Relaxed structures: MgPdAu6

In MgPdAu6, every Mg atom was replaced by Li, Al, Cd or In. Each began in the structure of MgPdAu6, and the atoms and the lattice relaxed within its symmetry.

MgPdAu6 (I4/mmm), relaxed in r2SCAN (our DFT code):
{"group": "I4/mmm", "cell": {"a": 4.018, "c": 16.899}, "sites": [["Au", "4e", 0, 0, 0.2546], ["Au", "8g", 0, 0.5, 0.1196], ["Mg", "2a", 0, 0, 0], ["Pd", "2b", 0, 0, 0.5]]}

MgPdAu6 (I4/mmm), relaxed in TM (VASP):
{"group": "I4/mmm", "cell": {"a": 4.007, "c": 16.605}, "sites": [["Au", "4e", 0, 0, 0.2528], ["Au", "8g", 0, 0.5, 0.1211], ["Mg", "2a", 0, 0, 0], ["Pd", "2b", 0, 0, 0.5]]}

MgPdAu6 (I4/mmm), relaxed in HSE06 (our DFT code):
{"group": "I4/mmm", "cell": {"a": 4.031, "c": 16.848}, "sites": [["Au", "4e", 0, 0, 0.2537], ["Au", "8g", 0, 0.5, 0.1207], ["Mg", "2a", 0, 0, 0], ["Pd", "2b", 0, 0, 0.5]]}

LiPdAu6 (I4/mmm), relaxed in PBEsol (our DFT code):
{"group": "I4/mmm", "cell": {"a": 3.994, "c": 16.202}, "sites": [["Au", "4e", 0, 0, 0.2522], ["Au", "8g", 0, 0.5, 0.1188], ["Li", "2a", 0, 0, 0], ["Pd", "2b", 0, 0, 0.5]]}

LiPdAu6 (I4/mmm), relaxed in TM (VASP):
{"group": "I4/mmm", "cell": {"a": 4.009, "c": 16.157}, "sites": [["Au", "4e", 0, 0, 0.2519], ["Au", "8g", 0, 0.5, 0.1189], ["Li", "2a", 0, 0, 0], ["Pd", "2b", 0, 0, 0.5]]}

LiPdAu6 (I4/mmm), relaxed in HSE06 (our DFT code):
{"group": "I4/mmm", "cell": {"a": 4.027, "c": 16.461}, "sites": [["Au", "4e", 0, 0, 0.2529], ["Au", "8g", 0, 0.5, 0.119], ["Li", "2a", 0, 0, 0], ["Pd", "2b", 0, 0, 0.5]]}

AlPdAu6 (I4/mmm), unstable to distortion according to a learned potential, relaxed in TM (VASP):
{"group": "I4/mmm", "cell": {"a": 3.995, "c": 16.436}, "sites": [["Al", "2a", 0, 0, 0], ["Au", "4e", 0, 0, 0.2533], ["Au", "8g", 0, 0.5, 0.1189], ["Pd", "2b", 0, 0, 0.5]]}

AlPdAu6 (I4/mmm), unstable to distortion according to a learned potential, relaxed in HSE06 (our DFT code):
{"group": "I4/mmm", "cell": {"a": 3.999, "c": 16.799}, "sites": [["Al", "2a", 0, 0, 0], ["Au", "4e", 0, 0, 0.2552], ["Au", "8g", 0, 0.5, 0.1183], ["Pd", "2b", 0, 0, 0.5]]}

CdPdAu6 (I4/mmm), relaxed in PBEsol (our DFT code):
{"group": "I4/mmm", "cell": {"a": 4.052, "c": 16.457}, "sites": [["Au", "4e", 0, 0, 0.2517], ["Au", "8g", 0, 0.5, 0.1238], ["Cd", "2a", 0, 0, 0], ["Pd", "2b", 0, 0, 0.5]]}

CdPdAu6 (I4/mmm), relaxed in TM (VASP):
{"group": "I4/mmm", "cell": {"a": 4.066, "c": 16.449}, "sites": [["Au", "4e", 0, 0, 0.2514], ["Au", "8g", 0, 0.5, 0.124], ["Cd", "2a", 0, 0, 0], ["Pd", "2b", 0, 0, 0.5]]}

CdPdAu6 (I4/mmm), relaxed in HSE06 (our DFT code):
{"group": "I4/mmm", "cell": {"a": 4.1, "c": 16.641}, "sites": [["Au", "4e", 0, 0, 0.252], ["Au", "8g", 0, 0.5, 0.124], ["Cd", "2a", 0, 0, 0], ["Pd", "2b", 0, 0, 0.5]]}

InPdAu6 (I4/mmm), relaxed in PBEsol (our DFT code):
{"group": "I4/mmm", "cell": {"a": 4.02, "c": 16.868}, "sites": [["Au", "4e", 0, 0, 0.2534], ["Au", "8g", 0, 0.5, 0.1243], ["In", "2a", 0, 0, 0], ["Pd", "2b", 0, 0, 0.5]]}

InPdAu6 (I4/mmm), relaxed in TM (VASP):
{"group": "I4/mmm", "cell": {"a": 4.037, "c": 16.794}, "sites": [["Au", "4e", 0, 0, 0.2526], ["Au", "8g", 0, 0.5, 0.1244], ["In", "2a", 0, 0, 0], ["Pd", "2b", 0, 0, 0.5]]}

InPdAu6 (I4/mmm), relaxed in HSE06 (our DFT code):
{"group": "I4/mmm", "cell": {"a": 4.04, "c": 17.226}, "sites": [["Au", "4e", 0, 0, 0.2541], ["Au", "8g", 0, 0.5, 0.1242], ["In", "2a", 0, 0, 0], ["Pd", "2b", 0, 0, 0.5]]}

AlPdAu6 (I4/mmm), held on the lattice of MgPdAu6, relaxed in r2SCAN (our DFT code):
{"group": "I4/mmm", "cell": {"a": 4.019, "c": 16.897}, "sites": [["Al", "2a", 0, 0, 0], ["Au", "4e", 0, 0, 0.2563], ["Au", "8g", 0, 0.5, 0.1171], ["Pd", "2b", 0, 0, 0.5]]}

AlPdAu6 (I4/mmm), held on the lattice of MgPdAu6, relaxed in PBEsol (our DFT code):
{"group": "I4/mmm", "cell": {"a": 3.989, "c": 16.691}, "sites": [["Al", "2a", 0, 0, 0], ["Au", "4e", 0, 0, 0.2553], ["Au", "8g", 0, 0.5, 0.1184], ["Pd", "2b", 0, 0, 0.5]]}

AlPdAu6 (I4/mmm), held on the lattice of MgPdAu6, relaxed in TM (VASP):
{"group": "I4/mmm", "cell": {"a": 4.007, "c": 16.606}, "sites": [["Al", "2a", 0, 0, 0], ["Au", "4e", 0, 0, 0.2537], ["Au", "8g", 0, 0.5, 0.1188], ["Pd", "2b", 0, 0, 0.5]]}

AlPdAu6 (I4/mmm), held on the lattice of MgPdAu6, relaxed in HSE06 (our DFT code):
{"group": "I4/mmm", "cell": {"a": 4.03, "c": 16.853}, "sites": [["Al", "2a", 0, 0, 0], ["Au", "4e", 0, 0, 0.2556], ["Au", "8g", 0, 0.5, 0.1181], ["Pd", "2b", 0, 0, 0.5]]}
